Relaxed structures from a DFT study of C at the coincidence interface of Mo(001) with TiN(001)

They can include metastable forms and reference structures, such as a clean host or a free molecule. Learned potentials proposed many of the starting structures, and made any amorphous part.

A periodic cell (1 C and 128 Mo atoms), relaxed in r2SCAN:
129
Lattice="12.6031 0 0 0 12.6031 0 0 0 12.6031" pbc="T T T"
Mo 9.452 0 0
Mo 3.157 3.147 0.001
Mo 9.452 3.148 0
Mo 0.004 3.171 0.004
Mo 0.003 6.312 0.009
Mo 3.167 6.303 0.01
Mo 6.305 6.297 -0.001
Mo 9.443 6.303 0.01
Mo 0.003 9.438 0.009
Mo 3.166 9.447 0.01
Mo 9.442 9.448 0.01
Mo 6.305 9.453 -0.001
Mo 0.003 12.58 0.003
Mo 3.157 12.602 0.001
Mo 1.576 1.572 1.562
Mo 4.727 1.573 1.572
Mo 7.881 1.573 1.57
Mo 11.033 1.574 1.56
Mo 1.58 4.724 1.582
Mo 4.731 4.722 1.575
Mo 7.878 4.723 1.575
Mo 11.028 4.724 1.581
Mo 1.584 7.875 1.58
Mo 4.731 7.875 1.575
Mo 7.878 7.875 1.574
Mo 11.027 7.875 1.58
Mo 1.58 11.026 1.581
Mo 4.73 11.028 1.575
Mo 7.878 11.027 1.574
Mo 11.028 11.026 1.58
Mo 0.003 0.001 3.148
Mo 3.153 0 3.148
Mo 6.305 0.002 3.148
Mo 9.456 0.001 3.148
Mo 0.003 3.145 3.149
Mo 3.154 3.146 3.148
Mo 6.305 3.145 3.148
Mo 9.456 3.146 3.148
Mo 0.003 6.298 3.149
Mo 3.156 6.296 3.148
Mo 6.305 6.293 3.148
Mo 9.454 6.297 3.148
Mo 0.003 9.451 3.148
Mo 3.155 9.453 3.148
Mo 6.304 9.456 3.148
Mo 9.454 9.453 3.148
Mo 1.577 1.573 4.736
Mo 4.728 1.573 4.726
Mo 7.883 1.573 4.725
Mo 11.033 1.574 4.734
Mo 1.581 4.723 4.716
Mo 4.732 4.723 4.722
Mo 7.879 4.722 4.722
Mo 11.029 4.723 4.715
Mo 1.583 7.874 4.717
Mo 4.731 7.875 4.722
Mo 7.878 7.875 4.722
Mo 11.026 7.874 4.716
Mo 1.581 11.025 4.716
Mo 4.731 11.027 4.722
Mo 7.879 11.027 4.722
Mo 11.029 11.026 4.715
Mo 6.305 0 6.299
Mo 9.452 -0.001 6.296
Mo 3.157 3.146 6.297
Mo 6.305 3.146 6.3
Mo 9.453 3.148 6.296
Mo 0.003 3.17 6.293
Mo 0.003 6.311 6.288
Mo 3.167 6.302 6.286
Mo 6.304 6.296 6.297
Mo 9.443 6.302 6.287
Mo 0.003 9.437 6.288
Mo 3.167 9.446 6.286
Mo 9.443 9.446 6.287
Mo 6.304 9.453 6.297
Mo 0.002 12.578 6.293
Mo 3.157 12.601 6.297
Mo 1.613 4.769 7.841
Mo 10.996 4.769 7.84
Mo 1.613 10.981 7.84
Mo 10.996 10.979 7.84
Mo 1.546 1.573 7.908
Mo 4.718 1.573 7.878
Mo 7.892 1.573 7.876
Mo 11.063 1.573 7.907
Mo 4.737 4.723 7.872
Mo 7.872 4.723 7.872
Mo 1.59 7.875 7.864
Mo 4.736 7.875 7.87
Mo 7.873 7.874 7.87
Mo 11.019 7.875 7.863
Mo 4.737 11.026 7.872
Mo 7.872 11.026 7.872
Mo 6.305 0.001 9.45
Mo 9.45 3.171 9.45
Mo 3.166 6.311 9.45
Mo 9.444 6.312 9.45
Mo 0.002 9.375 9.45
Mo 3.165 9.437 9.45
Mo 6.304 9.451 9.45
Mo 0 12.234 9.449
Mo 9.449 12.58 9.45
C 0.004 1.573 9.451
Mo 6.304 3.145 9.45
Mo 3.16 3.17 9.45
Mo 0.005 3.515 9.451
Mo 6.305 6.298 9.45
Mo 0.004 6.374 9.45
Mo 9.443 9.438 9.45
Mo 3.159 12.579 9.45
Mo 1.546 1.573 10.993
Mo 4.718 1.574 11.024
Mo 7.891 1.574 11.022
Mo 11.063 1.573 10.991
Mo 4.737 4.723 11.028
Mo 7.872 4.724 11.027
Mo 1.59 7.875 11.037
Mo 4.736 7.875 11.03
Mo 7.873 7.875 11.03
Mo 11.02 7.875 11.036
Mo 4.737 11.026 11.028
Mo 7.872 11.027 11.027
Mo 1.613 4.77 11.06
Mo 10.997 4.768 11.059
Mo 1.613 10.98 11.059
Mo 10.997 10.981 11.059
Mo 6.304 0.001 12.6
Mo 6.305 3.146 12.601

A periodic cell (1 C and 127 Mo atoms), relaxed in r2SCAN:
128
Lattice="12.6031 0 0 0 12.6031 0 0 0 12.6031" pbc="T T T"
Mo 6.245 0 0.001
Mo 9.187 0 0
C 11.309 0.001 0
Mo 0.043 3.147 0
Mo 9.463 3.142 0
Mo 6.307 3.156 0
Mo 0.01 6.302 -0.001
Mo 3.162 6.302 -0.001
Mo 6.316 6.302 0
Mo 9.464 6.302 0
Mo 6.308 9.447 0
Mo 0.042 9.454 0
Mo 3.159 9.456 -0.001
Mo 9.463 9.463 0
Mo 11.091 1.495 1.493
Mo 11.092 11.11 1.493
Mo 1.592 1.58 1.578
Mo 4.732 1.578 1.576
Mo 7.869 1.599 1.597
Mo 1.585 4.733 1.573
Mo 4.734 4.728 1.575
Mo 7.891 4.73 1.575
Mo 11.041 4.712 1.572
Mo 1.586 7.873 1.573
Mo 4.735 7.878 1.576
Mo 7.892 7.875 1.574
Mo 11.04 7.893 1.574
Mo 1.592 11.027 1.577
Mo 4.732 11.029 1.576
Mo 7.869 11.007 1.597
Mo 0.041 0.001 3.148
Mo 3.159 0 3.148
Mo 9.463 0 3.142
Mo 0.012 3.146 3.146
Mo 3.148 3.145 3.143
Mo 9.465 3.148 3.146
Mo 9.468 6.302 3.148
Mo 0.012 9.458 3.145
Mo 3.148 9.46 3.143
Mo 9.465 9.457 3.146
Mo 6.307 0.001 3.156
Mo 6.303 3.156 3.156
Mo 0.013 6.302 3.15
Mo 3.163 6.303 3.152
Mo 6.316 6.302 3.152
Mo 6.303 9.449 3.156
Mo 1.586 1.575 4.731
Mo 4.734 1.576 4.725
Mo 7.892 1.575 4.729
Mo 11.04 1.575 4.71
Mo 1.587 4.724 4.724
Mo 4.739 4.728 4.725
Mo 7.893 4.728 4.727
Mo 11.043 4.722 4.72
Mo 1.587 7.88 4.724
Mo 4.739 7.878 4.725
Mo 7.893 7.878 4.726
Mo 11.044 7.883 4.72
Mo 1.587 11.029 4.731
Mo 4.735 11.028 4.725
Mo 7.892 11.03 4.729
Mo 11.041 11.029 4.71
Mo 0.009 0 6.301
Mo 3.16 0.001 6.302
Mo 6.315 0.001 6.301
Mo 9.466 0.001 6.302
Mo 9.468 3.149 6.302
Mo 0.012 3.151 6.301
Mo 3.164 3.153 6.301
Mo 6.316 3.153 6.302
Mo 0 6.302 6.3
Mo 3.152 6.302 6.301
Mo 6.306 6.302 6.301
Mo 9.453 6.302 6.301
Mo 0.012 9.453 6.301
Mo 3.164 9.451 6.302
Mo 6.317 9.45 6.301
Mo 9.468 9.455 6.302
Mo 1.586 1.575 7.871
Mo 4.735 1.576 7.878
Mo 7.893 1.575 7.874
Mo 11.041 1.575 7.892
Mo 1.587 4.725 7.878
Mo 4.739 4.727 7.877
Mo 7.893 4.727 7.876
Mo 11.044 4.722 7.881
Mo 1.586 7.878 7.877
Mo 4.74 7.877 7.878
Mo 7.893 7.877 7.876
Mo 11.044 7.882 7.881
Mo 1.586 11.029 7.871
Mo 4.734 11.028 7.877
Mo 7.892 11.029 7.873
Mo 11.041 11.029 7.892
Mo 6.308 0 9.448
Mo 6.303 3.156 9.448
Mo 6.317 6.301 9.449
Mo 6.303 9.448 9.447
Mo 0.041 0 9.455
Mo 3.16 0.001 9.454
Mo 9.464 -0.001 9.462
Mo 0.012 3.147 9.456
Mo 3.149 3.143 9.458
Mo 9.466 3.146 9.457
Mo 0.013 6.301 9.452
Mo 3.164 6.301 9.451
Mo 9.469 6.301 9.454
Mo 0.013 9.456 9.457
Mo 3.148 9.46 9.458
Mo 9.466 9.457 9.457
Mo 1.592 1.58 11.024
Mo 4.734 1.577 11.027
Mo 7.87 1.598 11.005
Mo 1.586 4.732 11.027
Mo 4.735 4.726 11.027
Mo 7.892 4.73 11.029
Mo 11.04 4.711 11.029
Mo 1.585 7.872 11.027
Mo 4.735 7.877 11.028
Mo 7.891 7.874 11.029
Mo 11.04 7.892 11.029
Mo 1.593 11.024 11.024
Mo 4.734 11.028 11.026
Mo 7.869 11.007 11.005
Mo 11.093 1.492 11.111
Mo 11.095 11.11 11.11
Mo 3.105 0.001 12.601
Mo 3.16 3.15 12.602

A periodic cell (1 C, 74 Mo, 36 N and 36 Ti atoms), relaxed in r2SCAN with the first 26 atoms held:
147
Lattice="6.3013 6.3013 0 -6.3013 6.3013 0 -0.3913 -0.3913 23.6406" pbc="T T T"
Ti 0.128 2.231 19.224
N -2.032 6.373 19.151
Ti 2.118 4.221 19.257
N -4.114 4.291 19.339
Ti 0.077 6.375 19.267
Ti -2.03 8.482 19.267
Ti 2.101 8.51 19.252
Ti 0.106 10.506 19.252
Ti -2.035 4.213 19.351
N 0.045 4.298 19.352
N 4.235 4.281 19.358
N 2.178 6.338 19.358
Ti -4.191 6.37 19.351
Ti 4.269 6.372 19.354
N 0.043 8.448 19.354
N -4.107 8.45 19.352
N 0.029 0.049 19.465
N -2.054 2.132 19.465
Mo -3.588 4.816 21.495
Mo -0.289 4.812 21.5
Mo 2.977 5.08 21.509
Mo -3.592 8.115 21.5
Mo -0.277 8.128 21.508
Mo -0.518 1.585 21.584
Mo 3.044 7.966 21.555
Mo -0.438 11.449 21.555
Mo 0.096 2.173 0.981
Mo -3.059 5.321 0.968
Mo 0.084 5.322 0.965
Mo 3.221 5.298 0.971
Mo -3.053 8.46 0.963
Mo 0.078 8.454 0.969
Mo 3.218 8.471 0.991
Mo 0.095 11.597 0.986
Mo -1.48 3.747 2.515
Mo 1.674 3.738 2.506
Mo -4.62 6.885 2.514
Mo -1.474 6.889 2.493
Mo 1.666 6.887 2.518
Mo -1.476 10.032 2.51
Mo 1.672 10.036 2.527
Mo 4.821 6.886 2.562
Mo 0.109 2.165 4.097
Mo -3.039 5.312 4.113
Mo 0.109 5.32 4.114
Mo 3.26 5.311 4.114
Mo -3.03 8.463 4.107
Mo 0.116 8.463 4.132
Mo 3.251 8.464 4.133
Mo 0.111 11.607 4.122
Mo -1.46 3.742 5.647
Mo 1.709 3.743 5.647
Mo -4.595 6.885 5.649
Mo -1.448 6.883 5.66
Mo 1.707 6.881 5.692
Mo 4.838 6.882 5.663
Mo -1.446 10.045 5.663
Mo 1.705 10.045 5.696
Mo 0.115 2.164 7.156
Mo -3.005 5.329 7.248
Mo 3.293 5.298 7.245
Mo -2.96 8.464 7.22
Mo 0.137 5.331 7.259
Mo 0.147 8.462 7.271
Mo 3.254 8.463 7.288
Mo 0.138 11.6 7.258
Mo 1.607 3.554 8.736
Mo -1.303 3.661 8.733
Mo 5.002 6.966 8.738
Mo -4.695 7.076 8.735
Mo -1.508 6.832 8.822
Mo -1.51 10.099 8.815
Mo 1.822 6.673 8.859
Mo 1.825 10.257 8.858
Mo 0.403 8.463 10.026
Mo 3.013 8.462 10.373
C 1.882 2.162 10.535
Mo -0.153 2.162 10.682
Mo -2.358 8.473 10.728
Mo 0.005 5.876 10.787
Mo -0.01 11.026 10.803
Mo 2.258 4.408 11.005
Mo -2.169 4.456 10.995
Mo -4.049 6.217 11.003
Mo 4.147 6.164 11.002
Ti 2.067 2.164 12.838
Ti 0.035 8.463 12.751
N -0.008 2.159 12.93
N 0.035 6.346 12.897
N -2.066 8.463 12.887
N 2.148 8.459 12.915
N 0.033 10.576 12.918
Ti 0.022 0.106 13.008
Ti -2.075 2.16 12.965
Ti -4.21 4.183 12.992
Ti 0.023 4.214 13.011
N -2.078 4.264 13.027
N 2.128 4.252 13.034
N -4.175 6.372 13.027
Ti -2.028 6.41 13.007
Ti 2.094 6.439 12.992
N 4.224 6.361 13.039
Ti -2.032 10.517 13.019
Ti -4.169 6.373 15.048
Ti 0.042 6.379 15.044
Ti -2.057 8.465 15.048
N 0.039 8.463 15.022
N 0.035 0.053 15.098
N -2.068 2.161 15.094
Ti 0.04 2.162 15.122
N 2.137 2.16 15.058
Ti 2.134 4.248 15.068
N -4.164 4.267 15.078
Ti -2.071 4.255 15.057
N 0.034 4.27 15.084
N 4.241 4.264 15.083
N -2.063 6.361 15.053
N 2.138 6.36 15.078
Ti 4.234 6.366 15.077
Ti 2.127 8.465 15.108
Ti 0.04 10.546 15.067
Ti 0.032 0.057 17.239
N 0.046 2.161 17.191
N -2.054 4.25 17.211
Ti -4.134 4.283 17.197
Ti 0.03 4.282 17.193
N 2.148 4.26 17.185
Ti 4.245 4.288 17.211
N -4.166 6.363 17.209
Ti -2.067 6.356 17.192
N 0.055 6.365 17.183
Ti 2.178 6.361 17.213
N 4.253 6.367 17.231
Ti -4.135 8.442 17.217
Ti 0.035 8.45 17.198
N -2.053 8.47 17.18
N 2.15 8.463 17.198
N 0.047 10.562 17.185
Ti -2.054 2.143 17.257
Mo -1.9 6.494 22.938
Mo 1.256 3.349 22.984
Mo -1.896 3.369 23.021
Mo -5.026 6.497 23.02
Mo 1.233 6.5 22.985
Mo -1.893 9.628 22.982
Mo 1.246 9.636 22.996
Mo 4.395 6.488 23.17

A periodic cell (1 C, 74 Mo, 36 N and 36 Ti atoms), relaxed in r2SCAN with the first 26 atoms held:
147
Lattice="6.3013 6.3013 0 -6.3013 6.3013 0 -0.3913 -0.3913 23.6406" pbc="T T T"
Ti 0.128 2.231 19.224
N -2.032 6.373 19.151
Ti 2.118 4.221 19.257
N -4.114 4.291 19.339
Ti 0.077 6.375 19.267
Ti -2.03 8.482 19.267
Ti 2.101 8.51 19.252
Ti 0.106 10.506 19.252
Ti -2.035 4.213 19.351
N 0.045 4.298 19.352
N 4.235 4.281 19.358
N 2.178 6.338 19.358
Ti -4.191 6.37 19.351
Ti 4.269 6.372 19.354
N 0.043 8.448 19.354
N -4.107 8.45 19.352
N 0.029 0.049 19.465
N -2.054 2.132 19.465
Mo -3.588 4.816 21.495
Mo -0.289 4.812 21.5
Mo 2.977 5.08 21.509
Mo -3.592 8.115 21.5
Mo -0.277 8.128 21.508
Mo -0.518 1.585 21.584
Mo 3.044 7.966 21.555
Mo -0.438 11.449 21.555
Mo 0.068 2.135 0.983
Mo -3.09 5.28 0.968
Mo 0.054 5.286 0.969
Mo 3.193 5.259 0.966
Mo -3.083 8.419 0.963
Mo 0.046 8.413 0.968
Mo 3.188 8.429 0.986
Mo 0.063 11.556 0.981
Mo -1.523 3.691 2.515
Mo 1.631 3.684 2.506
Mo -4.664 6.829 2.513
Mo -1.518 6.832 2.501
Mo 1.621 6.829 2.518
Mo -1.523 9.971 2.507
Mo 1.628 9.978 2.517
Mo 4.777 6.828 2.559
Mo 0.055 2.095 4.095
Mo -3.096 5.238 4.109
Mo 0.053 5.249 4.125
Mo 3.201 5.236 4.108
Mo -3.092 8.39 4.11
Mo 0.052 8.378 4.133
Mo 3.197 8.39 4.119
Mo 0.054 11.526 4.111
Mo -1.525 3.656 5.645
Mo 1.633 3.657 5.643
Mo -4.673 6.79 5.646
Mo -1.53 6.79 5.695
Mo 1.638 6.789 5.697
Mo 4.776 6.788 5.661
Mo -1.527 9.943 5.658
Mo 1.633 9.942 5.661
Mo 0.054 2.084 7.153
Mo -3.113 5.198 7.234
Mo 3.221 5.196 7.228
Mo -3.084 8.357 7.249
Mo 3.191 8.357 7.249
Mo 0.055 11.451 7.213
Mo 0.054 5.245 7.294
Mo 0.051 8.338 7.281
Mo -1.45 3.495 8.734
Mo 1.564 3.494 8.735
Mo -4.864 6.877 8.733
Mo 4.971 6.878 8.737
Mo -1.57 10.008 8.813
Mo 1.68 10.001 8.814
Mo -1.792 6.664 8.876
Mo 1.9 6.663 8.872
Mo 0.055 8.046 10.018
Mo 0.057 5.458 10.314
C 0.054 0.309 10.539
Mo 0.057 2.351 10.683
Mo 0.055 10.844 10.734
Mo 2.572 8.547 10.839
Mo -2.454 8.56 10.839
Mo -2.257 4.362 10.992
Mo 2.367 4.369 10.992
Mo -3.991 6.278 10.999
Mo 4.104 6.278 11.007
Ti 0.057 0.146 12.823
Ti 0.061 8.497 12.79
N 0.055 2.222 12.928
N 0.059 6.382 12.907
N -2.053 8.493 12.923
N 2.17 8.491 12.935
N 0.057 10.596 12.911
Ti -2 2.194 13.009
Ti 2.113 2.198 13.01
Ti -4.193 4.262 13.017
N -2.043 4.297 13.025
Ti 0.06 4.296 12.954
N 2.159 4.299 13.034
N -4.155 6.399 13.028
Ti -1.961 6.425 12.978
Ti 2.079 6.423 12.988
N 4.271 6.399 13.041
Ti -1.994 10.567 13.014
Ti -4.159 6.387 15.049
N -2.048 6.387 15.049
Ti -2.025 8.486 15.041
N 0.059 8.487 15.025
N 0.058 0.085 15.073
N -2.05 2.186 15.097
Ti 0.058 2.18 15.117
N 2.166 2.185 15.083
N -4.141 4.285 15.084
Ti -2.038 4.288 15.056
N 0.057 4.287 15.077
Ti 2.152 4.291 15.076
N 4.259 4.285 15.085
Ti 0.061 6.391 15.087
N 2.165 6.388 15.079
Ti 4.272 6.39 15.07
Ti 2.142 8.483 15.066
Ti 0.059 10.586 15.08
Ti -2.047 2.152 17.24
N 0.057 2.171 17.19
Ti -4.125 4.297 17.197
N -2.045 4.26 17.211
Ti 0.037 4.291 17.21
N 2.159 4.273 17.189
Ti 4.261 4.309 17.215
N -4.157 6.373 17.207
Ti -2.052 6.361 17.196
N 0.065 6.375 17.196
Ti 2.188 6.373 17.218
N 4.266 6.378 17.227
Ti -4.122 8.452 17.193
N -2.04 8.482 17.183
Ti 0.044 8.461 17.198
N 2.159 8.475 17.185
N 0.058 10.579 17.186
Ti 0.039 0.073 17.268
Mo -1.913 6.473 22.941
Mo 1.237 3.324 22.983
Mo -1.911 3.352 23.022
Mo -5.038 6.475 23.02
Mo 1.22 6.477 22.982
Mo -1.907 9.609 22.979
Mo 1.232 9.615 22.991
Mo 4.382 6.469 23.169

A periodic cell (1 C, 74 Mo, 36 N and 36 Ti atoms), relaxed in r2SCAN with the first 26 atoms held:
147
Lattice="6.3013 6.3013 0 -6.3013 6.3013 0 -0.3913 -0.3913 23.6406" pbc="T T T"
Ti 0.128 2.231 19.224
N -2.032 6.373 19.151
Ti 2.118 4.221 19.257
N -4.114 4.291 19.339
Ti 0.077 6.375 19.267
Ti -2.03 8.482 19.267
Ti 2.101 8.51 19.252
Ti 0.106 10.506 19.252
Ti -2.035 4.213 19.351
N 0.045 4.298 19.352
N 4.235 4.281 19.358
N 2.178 6.338 19.358
Ti -4.191 6.37 19.351
Ti 4.269 6.372 19.354
N 0.043 8.448 19.354
N -4.107 8.45 19.352
N 0.029 0.049 19.465
N -2.054 2.132 19.465
Mo -3.588 4.816 21.495
Mo -0.289 4.812 21.5
Mo 2.977 5.08 21.509
Mo -3.592 8.115 21.5
Mo -0.277 8.128 21.508
Mo -0.518 1.585 21.584
Mo 3.044 7.966 21.555
Mo -0.438 11.449 21.555
Mo 0.068 2.171 0.978
Mo -3.087 5.318 0.971
Mo 0.053 5.322 0.961
Mo 3.192 5.296 0.955
Mo -3.081 8.458 0.963
Mo 0.048 8.452 0.962
Mo 3.19 8.471 0.983
Mo 0.066 11.595 0.983
Mo -1.52 3.743 2.515
Mo 1.632 3.734 2.503
Mo -4.663 6.884 2.515
Mo -1.519 6.886 2.495
Mo 1.622 6.885 2.503
Mo -1.518 10.026 2.503
Mo 1.632 10.035 2.521
Mo 4.783 6.886 2.56
Mo 0.058 2.162 4.097
Mo -3.094 5.31 4.126
Mo 0.052 5.318 4.111
Mo 3.205 5.308 4.07
Mo -3.088 8.457 4.113
Mo 0.055 8.46 4.118
Mo 3.199 8.465 4.121
Mo 0.06 11.603 4.12
Mo 1.63 3.733 5.633
Mo -1.529 3.745 5.658
Mo -4.662 6.875 5.658
Mo -1.525 6.88 5.679
Mo 1.619 6.9 5.657
Mo 4.784 6.887 5.653
Mo -1.504 10.023 5.658
Mo 1.636 10.041 5.685
Mo 3.206 5.307 7.082
Mo 0.058 2.161 7.188
Mo -3.092 5.313 7.286
Mo 0.052 5.348 7.261
Mo -3.056 8.457 7.261
Mo 0.055 8.459 7.269
Mo 3.171 8.467 7.261
Mo 0.063 11.575 7.262
Mo -1.375 3.597 8.742
Mo 1.592 3.695 8.738
Mo 4.821 6.926 8.741
Mo -4.809 7.026 8.741
Mo 1.716 10.118 8.847
Mo -1.599 6.808 8.851
Mo 1.732 6.784 8.857
Mo -1.619 10.135 8.862
C 3.209 5.314 9.237
Mo 0.065 8.466 10.088
Mo 0.057 2.155 10.532
Mo 0.011 5.755 10.703
Mo -2.677 8.414 10.679
Mo 2.78 8.512 10.692
Mo 0.109 11.189 10.685
Mo -2.171 4.386 11.005
Mo 2.278 4.391 11.026
Mo -4.016 6.23 11.004
Mo 4.134 6.238 11.032
Ti 0.059 8.464 12.619
N 0.056 2.158 12.903
N 0.054 6.348 12.857
N -2.059 8.46 12.85
N 2.175 8.465 12.869
N 0.06 10.58 12.868
Ti 0.053 0.12 12.989
Ti -1.982 2.157 12.991
Ti 2.097 2.166 12.992
Ti -4.197 4.207 13.025
Ti 0.062 4.198 12.995
N -2.044 4.263 13.03
N -4.142 6.36 13.029
Ti -1.99 6.416 13.013
Ti 2.106 6.419 13.019
Ti -1.988 10.509 13.017
N 2.156 4.259 13.06
N 4.263 6.366 13.065
Ti 0.059 6.384 15.048
Ti -2.02 8.466 15.049
N 0.059 8.464 15.03
N -2.053 2.162 15.1
Ti 0.058 2.161 15.129
N -4.14 4.265 15.081
Ti -2.04 4.255 15.061
N 0.055 4.273 15.088
Ti 2.155 4.257 15.082
N 4.261 4.264 15.079
N -6.242 6.352 15.1
Ti -4.149 6.363 15.06
N -2.046 6.359 15.052
N 2.16 6.365 15.08
Ti 4.264 6.366 15.083
N -4.132 8.46 15.086
Ti 2.137 8.466 15.074
Ti 0.058 10.541 15.074
N 0.056 2.16 17.194
N -2.044 4.25 17.212
Ti -4.126 4.279 17.186
Ti 0.037 4.284 17.204
N 2.159 4.262 17.193
Ti 4.26 4.289 17.206
N -4.155 6.361 17.213
Ti -2.049 6.356 17.188
N 0.066 6.366 17.185
Ti 2.184 6.363 17.207
N 4.263 6.367 17.235
Ti -4.122 8.442 17.204
N -2.039 8.471 17.185
Ti 0.045 8.45 17.204
N 2.158 8.464 17.188
N 0.059 10.563 17.187
Ti 0.041 0.056 17.255
Ti -2.048 2.143 17.255
Mo -1.913 6.492 22.938
Mo 1.239 3.343 22.983
Mo -1.911 3.368 23.02
Mo -5.037 6.495 23.02
Mo 1.222 6.497 22.979
Mo -1.907 9.628 22.98
Mo 1.232 9.636 22.993
Mo 4.384 6.487 23.17

A periodic cell (1 C, 74 Mo, 36 N and 36 Ti atoms), relaxed in r2SCAN with the first 26 atoms held:
147
Lattice="6.3013 6.3013 0 -6.3013 6.3013 0 -0.3913 -0.3913 23.6406" pbc="T T T"
Ti 0.128 2.231 19.224
N -2.032 6.373 19.151
Ti 2.118 4.221 19.257
N -4.114 4.291 19.339
Ti 0.077 6.375 19.267
Ti -2.03 8.482 19.267
Ti 2.101 8.51 19.252
Ti 0.106 10.506 19.252
Ti -2.035 4.213 19.351
N 0.045 4.298 19.352
N 4.235 4.281 19.358
N 2.178 6.338 19.358
Ti -4.191 6.37 19.351
Ti 4.269 6.372 19.354
N 0.043 8.448 19.354
N -4.107 8.45 19.352
N 0.029 0.049 19.465
N -2.054 2.132 19.465
Mo -3.588 4.816 21.495
Mo -0.289 4.812 21.5
Mo 2.977 5.08 21.509
Mo -3.592 8.115 21.5
Mo -0.277 8.128 21.508
Mo -0.518 1.585 21.584
Mo 3.044 7.966 21.555
Mo -0.438 11.449 21.555
Mo 0.068 2.171 0.978
Mo -3.088 5.318 0.954
Mo 0.056 5.322 0.961
Mo 3.193 5.296 0.972
Mo -3.081 8.461 0.963
Mo 0.048 8.453 0.962
Mo 3.19 8.468 0.984
Mo 0.063 11.595 0.983
Mo -1.52 3.743 2.51
Mo 1.632 3.736 2.507
Mo -4.664 6.885 2.511
Mo -1.515 6.89 2.486
Mo 1.626 6.883 2.51
Mo -1.523 10.03 2.511
Mo 1.627 10.032 2.513
Mo 4.781 6.885 2.563
Mo 0.057 2.162 4.097
Mo -3.095 5.31 4.067
Mo 0.059 5.318 4.111
Mo 3.205 5.308 4.124
Mo -3.088 8.464 4.114
Mo 0.054 8.46 4.118
Mo 3.198 8.458 4.12
Mo 0.052 11.603 4.12
Mo -1.517 3.732 5.636
Mo -4.675 6.888 5.635
Mo 1.641 3.746 5.657
Mo -1.506 6.9 5.654
Mo 1.637 6.881 5.678
Mo 4.768 6.873 5.675
Mo -1.525 10.042 5.681
Mo 1.615 10.021 5.661
Mo -3.092 5.311 7.082
Mo 0.057 2.16 7.188
Mo 0.061 5.348 7.26
Mo 3.206 5.308 7.283
Mo -3.056 8.467 7.262
Mo 0.053 8.459 7.27
Mo 3.17 8.456 7.259
Mo 0.051 11.575 7.262
Mo 1.488 3.597 8.746
Mo -1.48 3.697 8.736
Mo -4.707 6.926 8.732
Mo 4.923 7.029 8.749
Mo 1.713 6.805 8.839
Mo -1.601 10.117 8.848
Mo -1.618 6.786 8.864
Mo 1.734 10.136 8.859
C -3.092 5.31 9.236
Mo 0.055 8.473 10.092
Mo 0.054 2.155 10.531
Mo 0.117 5.768 10.709
Mo 2.763 8.406 10.701
Mo -2.678 8.516 10.679
Mo 0.006 11.194 10.679
Mo -2.167 4.382 11.025
Mo 2.284 4.398 11.006
Mo -4.022 6.233 11.025
Mo 4.125 6.235 11.012
Ti 0.063 8.464 12.624
N 0.055 2.157 12.904
N 0.062 6.348 12.861
N -2.06 8.467 12.851
N 2.175 8.457 12.874
N 0.052 10.58 12.869
Ti 0.059 0.12 12.99
Ti -1.983 2.164 12.992
Ti 2.097 2.16 12.992
Ti -4.201 4.205 13.018
Ti 0.056 4.198 12.995
N 2.16 4.264 13.038
Ti -1.988 6.419 13.005
Ti 2.11 6.413 13.03
N 4.258 6.361 13.043
Ti -1.989 10.511 13.022
N -2.04 4.258 13.053
N -4.147 6.365 13.052
N -2.044 6.362 15.05
Ti 0.061 6.384 15.049
N 0.059 8.464 15.031
N -2.053 2.159 15.1
Ti 0.058 2.162 15.13
N -4.142 4.263 15.079
Ti -2.041 4.256 15.063
N 0.058 4.273 15.087
Ti 2.154 4.256 15.079
N 4.259 4.266 15.081
N -6.245 6.353 15.1
Ti -4.149 6.363 15.064
N 2.162 6.362 15.084
Ti 4.265 6.365 15.081
N -4.132 8.462 15.086
Ti -2.021 8.468 15.05
Ti 2.137 8.465 15.075
Ti 0.057 10.541 15.076
N 0.056 2.16 17.195
N -2.044 4.249 17.216
Ti -4.125 4.28 17.19
Ti 0.038 4.284 17.204
N 2.159 4.262 17.19
Ti 4.26 4.288 17.204
N -4.156 6.361 17.216
Ti -2.05 6.356 17.191
N 0.065 6.366 17.185
Ti 2.184 6.364 17.204
N 4.263 6.367 17.232
Ti -4.122 8.443 17.205
N -2.039 8.471 17.185
Ti 0.046 8.45 17.206
N 2.158 8.464 17.188
N 0.059 10.563 17.188
Ti 0.041 0.056 17.254
Ti -2.048 2.143 17.254
Mo -1.913 6.493 22.938
Mo 1.242 3.346 22.984
Mo -1.908 3.367 23.02
Mo -5.039 6.497 23.019
Mo 1.222 6.498 22.98
Mo -1.907 9.628 22.98
Mo 1.232 9.637 22.991
Mo 4.383 6.487 23.17
